Relaxed structures: CaAg2SnSe4

In CaAg2SnSe4, every Ca atom was replaced by Mg or Sr. Each began in the structure of CaAg2SnSe4, and the atoms and the lattice relaxed within its symmetry.

CaAg2SnSe4 (I-42m), relaxed in LDA (SIESTA):
{"group": "I-42m", "cell": {"a": 6.37, "c": 11.012}, "sites": [["Ag", "4d", 0, 0.5, 0.25], ["Ca", "2a", 0, 0, 0], ["Se", "8i", 0.2322, 0.2322, 0.6341], ["Sn", "2b", 0, 0, 0.5]]}

MgAg2SnSe4 (I-42m), relaxed in r2SCAN (VASP):
{"group": "I-42m", "cell": {"a": 5.936, "c": 12.426}, "sites": [["Ag", "4d", 0, 0.5, 0.25], ["Mg", "2a", 0, 0, 0], ["Se", "8i", 0.2473, 0.2473, 0.6208], ["Sn", "2b", 0, 0, 0.5]]}

MgAg2SnSe4 (I-42m), relaxed in LDA (SIESTA):
{"group": "I-42m", "cell": {"a": 5.924, "c": 12.087}, "sites": [["Ag", "4d", 0, 0.5, 0.25], ["Mg", "2a", 0, 0, 0], ["Se", "8i", 0.2491, 0.2491, 0.6249], ["Sn", "2b", 0, 0, 0.5]]}

SrAg2SnSe4 (I-42m), unstable to distortion according to a learned potential, relaxed in PBEsol (VASP):
{"group": "I-42m", "cell": {"a": 7.22, "c": 7.972}, "sites": [["Ag", "4d", 0, 0.5, 0.25], ["Se", "8i", 0.2046, 0.2046, 0.6828], ["Sn", "2b", 0, 0, 0.5], ["Sr", "2a", 0, 0, 0]]}

SrAg2SnSe4 (I-42m), unstable to distortion according to a learned potential, relaxed in LDA (SIESTA):
{"group": "I-42m", "cell": {"a": 7.229, "c": 7.757}, "sites": [["Ag", "4d", 0, 0.5, 0.25], ["Se", "8i", 0.206, 0.206, 0.688], ["Sn", "2b", 0, 0, 0.5], ["Sr", "2a", 0, 0, 0]]}

SrAg2SnSe4 (I-42m), held on the lattice of CaAg2SnSe4, relaxed in r2SCAN (VASP):
{"group": "I-42m", "cell": {"a": 6.423, "c": 11.371}, "sites": [["Ag", "4d", 0, 0.5, 0.25], ["Se", "8i", 0.2193, 0.2193, 0.6366], ["Sn", "2b", 0, 0, 0.5], ["Sr", "2a", 0, 0, 0]]}

SrAg2SnSe4 (I-42m), held on the lattice of CaAg2SnSe4, relaxed in PBEsol (VASP):
{"group": "I-42m", "cell": {"a": 6.372, "c": 11.195}, "sites": [["Ag", "4d", 0, 0.5, 0.25], ["Se", "8i", 0.2208, 0.2208, 0.6397], ["Sn", "2b", 0, 0, 0.5], ["Sr", "2a", 0, 0, 0]]}

SrAg2SnSe4 (I-42m), held on the lattice of CaAg2SnSe4, relaxed in LDA (SIESTA):
{"group": "I-42m", "cell": {"a": 6.37, "c": 11.011}, "sites": [["Ag", "4d", 0, 0.5, 0.25], ["Se", "8i", 0.2232, 0.2232, 0.6401], ["Sn", "2b", 0, 0, 0.5], ["Sr", "2a", 0, 0, 0]]}
